Relaxed structures: P21/m HfTe3(001) on P63/mmc TiSe(10-10)

7 cells of HfTe3(001) on 7 of TiSe(10-10), with [120] along [2-423]; the film is strained by +1.8% and −2.3% in the plane and +0.5% along its normal. The learned potential PET-MAD placed the film on the substrate, for up to three pairs of terminations. DFT then relaxed up to 6 Å on each side of the interface, with the rest of the substrate held and the rest of the film rigid, and the same atoms of each slab alone.

The interface (28 Hf, 56 Se, 84 Te and 56 Ti atoms), relaxed in r2SCAN+rVV10:
224
Lattice="-6.8294 6.7532 0 -10.2441 -13.5063 0 0 0 44.8" pbc="T T F"
Se -10.245 -11.819 6.955
Se -13.66 -5.066 6.955
Se -10.245 -5.066 6.955
Se -6.831 -5.066 6.955
Se -10.245 1.687 6.955
Se -6.831 1.687 6.955
Se -3.416 1.687 6.955
Ti -11.953 -10.328 8.235
Ti -8.538 -10.328 8.235
Ti -15.369 -6.558 8.236
Ti -11.954 -6.558 8.236
Ti -8.539 -6.558 8.236
Ti -5.125 -6.558 8.236
Ti -11.953 -3.575 8.235
Ti -8.538 -3.575 8.235
Ti -5.123 -3.575 8.235
Ti -8.539 0.195 8.236
Ti -5.125 0.195 8.236
Ti -1.71 0.195 8.236
Ti -8.538 3.178 8.235
Ti -5.123 3.178 8.235
Se -13.66 -8.441 8.82
Se -10.245 -8.441 8.82
Se -6.83 -8.441 8.82
Se -10.245 -1.688 8.82
Se -6.83 -1.688 8.82
Se -3.416 -1.688 8.82
Se -6.83 5.065 8.82
Se -15.37 -5.063 10.146
Se -11.956 -5.063 10.146
Se -8.541 -5.063 10.146
Se -5.126 -5.063 10.146
Se -8.541 1.69 10.146
Se -5.126 1.69 10.146
Se -1.712 1.69 10.146
Ti -13.662 -10.089 10.942
Ti -10.247 -10.089 10.942
Ti -13.662 -6.796 10.939
Ti -10.247 -6.796 10.939
Ti -6.833 -6.796 10.939
Ti -13.662 -3.335 10.942
Ti -10.247 -3.335 10.942
Ti -6.833 -3.335 10.942
Ti -3.418 -3.335 10.942
Ti -10.247 -0.042 10.939
Ti -6.833 -0.042 10.939
Ti -3.418 -0.042 10.939
Ti -6.833 3.418 10.942
Ti -6.833 6.711 10.939
Se -11.954 -8.439 11.948
Se -8.539 -8.439 11.948
Se -11.954 -1.686 11.948
Se -8.539 -1.686 11.948
Se -5.124 -1.686 11.948
Se -1.709 -1.686 11.948
Se -5.124 5.067 11.948
Se -10.296 1.709 12.947
Se -10.236 -11.848 13.023
Se -13.655 -5.064 13.04
Se -10.251 -5.044 13.023
Se -6.896 -5.045 12.974
Se -6.783 1.666 12.951
Se -3.36 1.669 12.975
Ti -8.558 0.067 13.906
Ti -8.505 3.317 13.892
Ti -5.199 -6.696 13.96
Ti -5.234 -3.386 13.991
Ti -5.024 0.01 14.009
Ti -5.063 3.32 13.964
Ti -11.935 -10.189 14.076
Ti -8.553 -10.195 14.13
Ti -15.381 -6.739 14.128
Ti -11.931 -6.698 14.12
Ti -8.55 -6.698 14.09
Ti -11.922 -3.396 14.139
Ti -8.563 -3.351 14.087
Ti -1.709 -0.027 14.088
Se -13.637 -8.459 14.81
Se -10.24 -8.446 14.843
Se -6.846 -8.432 14.828
Se -3.417 -1.802 14.83
Se -10.271 -1.57 14.85
Se -6.842 -1.586 14.824
Se -6.807 4.962 14.834
Se -8.565 1.701 15.876
Se -5.234 -5.041 15.958
Se -5.037 1.676 15.989
Se -11.89 -11.868 16.144
Se -15.339 -5.1 16.192
Se -11.947 -5.058 16.195
Se -8.575 -5.015 16.16
Ti -3.374 -0.2 16.643
Ti -13.569 -10.016 16.686
Ti -10.192 -9.988 16.747
Ti -13.63 -6.956 16.738
Ti -6.877 -6.872 16.713
Ti -13.656 -3.197 16.75
Ti -6.857 -3.157 16.673
Ti -10.287 -3.135 16.708
Ti -6.784 6.506 16.714
Ti -10.23 -6.915 16.755
Ti -6.821 -0.005 16.84
Ti -6.811 3.372 16.836
Ti -3.501 -3.38 16.922
Ti -10.307 0.038 16.906
Se -11.912 -8.493 17.928
Se -1.71 -1.724 17.859
Se -11.992 -1.622 17.925
Se -8.571 -1.637 17.884
Se -5.141 -1.635 17.897
Se -5.068 4.96 17.915
Se -8.522 -8.424 17.973
Te -7.261 1.703 19.036
Te -10.342 1.691 19.092
Te -12.546 -11.004 21.017
Te -9.741 -10.573 20.952
Te -12.884 -7.036 21.024
Te -10.088 -6.616 21.03
Te -6.388 -5.992 20.965
Te -13.472 -3.246 21.06
Te -10.638 -2.716 21.098
Te -15.992 -7.631 21.235
Te -7.638 -2.176 21.207
Te -1.739 -1.449 21.224
Te -4.744 -1.981 21.297
Te -5.507 1.9 21.324
Hf -11.299 -8.809 22.689
Hf -11.774 -4.939 22.749
Hf -10.867 -12.653 22.775
Hf -12.355 -1.196 22.84
Hf -6.019 -3.977 22.907
Hf -6.431 -0.301 22.987
Hf -6.899 3.87 22.998
Te -14.216 -9.292 23.923
Te -8.379 -8.335 23.887
Te -14.718 -5.429 23.917
Te -8.858 -4.483 23.922
Te -2.985 -3.598 23.869
Te -9.38 -0.547 23.864
Te -3.504 0.348 23.949
Te -11.064 -10.715 24.936
Te -11.536 -6.896 24.928
Te -5.687 -5.955 25.001
Te -12.044 -3.075 25.002
Te -6.692 1.782 25.029
Te -6.171 -2.11 25.114
Te -7.153 5.751 25.063
Hf -8.125 -10.267 26.137
Hf -14.467 -7.373 26.137
Hf -8.613 -6.408 26.137
Hf -9.101 -2.549 26.137
Hf -3.247 -1.584 26.137
Hf -9.589 1.31 26.137
Hf -3.735 2.275 26.137
Te -12.832 -9.058 27.833
Te -9.789 -8.579 27.791
Te -6.978 -8.093 27.833
Te -16.131 -5.685 27.791
Te -13.32 -5.199 27.833
Te -10.277 -4.721 27.791
Te -7.466 -4.234 27.833
Te -4.423 -3.756 27.791
Te -10.765 -0.862 27.791
Te -7.954 -0.375 27.833
Te -4.911 0.103 27.791
Te -2.1 0.59 27.833
Te -8.442 3.484 27.833
Te -5.399 3.962 27.791
Te -11.044 -10.742 31.205
Te -11.532 -6.883 31.205
Te -5.678 -5.918 31.205
Te -12.02 -3.024 31.205
Te -6.166 -2.06 31.205
Te -6.654 1.799 31.205
Te -7.142 5.658 31.205
Te -8.24 -10.273 31.263
Te -14.582 -7.379 31.263
Te -8.728 -6.414 31.263
Te -9.216 -2.555 31.263
Te -3.362 -1.591 31.263
Te -9.703 1.304 31.263
Te -3.85 2.268 31.263
Hf -9.906 -8.585 32.913
Hf -16.247 -5.69 32.913
Hf -10.394 -4.726 32.913
Hf -4.54 -3.761 32.913
Hf -10.882 -0.867 32.913
Hf -5.028 0.098 32.913
Hf -5.516 3.957 32.913
Te -12.818 -9.066 34.063
Te -6.964 -8.101 34.063
Te -13.306 -5.207 34.063
Te -7.452 -4.243 34.063
Te -7.94 -0.384 34.063
Te -2.086 0.581 34.063
Te -8.427 3.475 34.063
Te -9.659 -10.515 35.104
Te -16 -7.621 35.104
Te -10.146 -6.656 35.104
Te -10.634 -2.797 35.104
Te -4.78 -1.833 35.104
Te -11.122 1.062 35.104
Te -5.268 2.026 35.104
Hf -12.577 -10.997 36.258
Hf -13.065 -7.138 36.258
Hf -7.211 -6.173 36.258
Hf -13.553 -3.279 36.258
Hf -7.699 -2.314 36.258
Hf -1.845 -1.35 36.258
Hf -8.187 1.545 36.258
Te -10.925 -12.729 37.933
Te -14.235 -9.261 37.926
Te -11.413 -8.87 37.933
Te -8.381 -8.296 37.926
Te -14.723 -5.402 37.926
Te -11.901 -5.011 37.933
Te -8.869 -4.437 37.926
Te -6.047 -4.046 37.933
Te -3.015 -3.473 37.926
Te -12.388 -1.152 37.933
Te -9.357 -0.578 37.926
Te -6.535 -0.187 37.933
Te -3.503 0.386 37.926
Te -7.022 3.671 37.933

The strained slab of P21/m HfTe3(001) alone (28 Hf and 84 Te atoms), relaxed in r2SCAN+rVV10:
112
Lattice="-6.8294 6.7532 0 -10.2441 -13.5063 0 0 0 30.24" pbc="T T F"
Te -12.456 -10.949 6.688
Te -9.664 -10.568 6.707
Te -16.006 -7.674 6.706
Te -12.944 -7.091 6.687
Te -10.151 -6.709 6.707
Te -7.089 -6.126 6.687
Te -13.431 -3.232 6.687
Te -10.639 -2.851 6.707
Te -7.578 -2.267 6.688
Te -4.785 -1.886 6.706
Te -1.724 -1.302 6.688
Te -11.127 1.008 6.706
Te -8.066 1.592 6.688
Te -5.274 1.973 6.707
Hf -10.823 -12.689 8.386
Hf -11.311 -8.83 8.386
Hf -11.798 -4.971 8.386
Hf -5.944 -4.007 8.386
Hf -12.286 -1.113 8.386
Hf -6.432 -0.148 8.386
Hf -6.92 3.712 8.386
Te -14.232 -9.31 9.527
Te -8.378 -8.345 9.527
Te -14.72 -5.451 9.527
Te -8.866 -4.487 9.527
Te -3.012 -3.522 9.527
Te -9.354 -0.628 9.527
Te -3.501 0.337 9.527
Te -11.067 -10.759 10.589
Te -11.555 -6.9 10.589
Te -5.701 -5.936 10.589
Te -12.043 -3.041 10.589
Te -6.189 -2.077 10.589
Te -6.676 1.782 10.589
Te -7.164 5.641 10.589
Hf -8.135 -10.276 11.736
Hf -14.477 -7.382 11.736
Hf -8.623 -6.417 11.736
Hf -9.111 -2.558 11.736
Hf -3.257 -1.593 11.736
Hf -9.599 1.301 11.736
Hf -3.745 2.265 11.736
Te -12.842 -9.067 13.432
Te -9.799 -8.589 13.39
Te -6.988 -8.102 13.432
Te -16.141 -5.695 13.39
Te -13.33 -5.208 13.432
Te -10.287 -4.73 13.39
Te -7.476 -4.243 13.432
Te -4.433 -3.765 13.39
Te -10.775 -0.871 13.39
Te -7.964 -0.385 13.432
Te -4.921 0.094 13.39
Te -2.11 0.58 13.432
Te -8.452 3.474 13.432
Te -5.409 3.953 13.39
Te -11.054 -10.752 16.805
Te -11.542 -6.893 16.805
Te -5.688 -5.928 16.805
Te -12.03 -3.034 16.805
Te -6.176 -2.069 16.805
Te -6.664 1.79 16.805
Te -7.152 5.649 16.805
Te -8.25 -10.283 16.863
Te -14.592 -7.388 16.863
Te -8.738 -6.424 16.863
Te -9.226 -2.565 16.863
Te -3.372 -1.6 16.863
Te -9.713 1.294 16.863
Te -3.86 2.259 16.863
Hf -9.916 -8.594 18.512
Hf -16.257 -5.7 18.512
Hf -10.404 -4.735 18.512
Hf -4.55 -3.77 18.512
Hf -10.892 -0.876 18.512
Hf -5.038 0.089 18.512
Hf -5.526 3.948 18.512
Te -12.828 -9.076 19.663
Te -6.974 -8.111 19.663
Te -13.316 -5.217 19.663
Te -7.462 -4.252 19.663
Te -7.95 -0.393 19.663
Te -2.096 0.572 19.663
Te -8.437 3.466 19.663
Te -9.669 -10.525 20.704
Te -16.01 -7.63 20.704
Te -10.156 -6.666 20.704
Te -10.644 -2.807 20.704
Te -4.79 -1.842 20.704
Te -11.132 1.052 20.704
Te -5.278 2.017 20.704
Hf -12.587 -11.006 21.857
Hf -13.075 -7.148 21.857
Hf -7.221 -6.183 21.857
Hf -13.563 -3.289 21.857
Hf -7.709 -2.324 21.857
Hf -1.855 -1.359 21.857
Hf -8.197 1.535 21.857
Te -10.935 -12.738 23.533
Te -14.245 -9.27 23.526
Te -11.423 -8.88 23.533
Te -8.391 -8.306 23.526
Te -14.733 -5.412 23.526
Te -11.911 -5.021 23.533
Te -8.879 -4.447 23.526
Te -6.057 -4.056 23.533
Te -3.025 -3.482 23.526
Te -12.398 -1.162 23.533
Te -9.367 -0.588 23.526
Te -6.545 -0.197 23.533
Te -3.513 0.377 23.526
Te -7.032 3.662 23.533
